Orthorhombic NaP3O4Br2 from first principles

This crystal was built from NaSb3O4Br2 (Amm2; itself a constructed crystal) by replacing Sb by P.

HSE06: hybrid DFT (our DFT code), gave the structure
r2SCAN: meta-GGA DFT (our DFT code), relaxed for itself

Computing times, on virtual CPUs of a shared AMD EPYC server
Method | k-points | One run
HSE06 (our DFT code) | 4×5×5 | 59 s on 2 CPUs
HSE06 (VASP) | 3×3×3 | not given
r2SCAN (our DFT code) | 4×5×5 | 45 s on 1 CPU
mTASK (VASP) | 4×5×5 | not given
DD-RSH-CAM+SOC (our DFT code) | 3×3×3 | 4 min on 2 CPUs
One run is the wall time to compute the 10-atom cell from scratch, at fixed geometry with those k-points, plus any analysis of its bands, orbitals and charges, which differs between methods. One run of DD-RSH-CAM+SOC (our DFT code) leaves out the run for its permittivity. Semilocal runs correct the energies, forces and stresses of HSE06 (VASP) for a coarse k-mesh, and a single run's time leaves them out.

A machine-learned potential finds that this structure, once disturbed, distorts and gains at least 352 meV per atom. The formation energy's elemental references include the Br2 molecule and orthorhombic P.

Property | Method and value
Band gap (eV) | HSE06 gives 1.43, r2SCAN gives 0.95
Formation energy (eV/atom) | HSE06 gives −0.905, r2SCAN gives −1.010
Volume per atom (Å³) | HSE06 gives 14.89, r2SCAN gives 14.83
Harmonic-mean electron mass (m_e) | r2SCAN gives 0.386

In HSE06 the gap is indirect. Local-orbital LDA in the program SIESTA disagrees on the formation energy, giving −1.349 eV/atom. PBEsol+D3(BJ) in the program Quantum ESPRESSO disagrees on the volume per atom, giving 13.78 Å³.

At 0 K, PBEsol in our DFT code finds it unstable, with imaginary vibration at the zone centre (down to 360i cm⁻¹).

The crystal is orthorhombic (Amm2). Its primitive cell in JSON:
{"lattice_angstrom": [[4.8276, 0.0, 0.0], [0.0, 2.4473, 6.3021], [0.0, -2.4473, 6.3021]], "species": ["O", "O", "O", "O", "Na", "Br", "Br", "P", "P", "P"], "fractional": [[0.7374, 0.8543, 0.3918], [0.2626, 0.3918, 0.8543], [0.2626, 0.8543, 0.3918], [0.7374, 0.3918, 0.8543], [0.0, 0.9741, 0.9741], [0.0, 0.3265, 0.3265], [0.5, 0.8554, 0.8554], [0.0, 0.6885, 0.6885], [0.5, 0.564, 0.564], [0.5, 0.1978, 0.1978]]}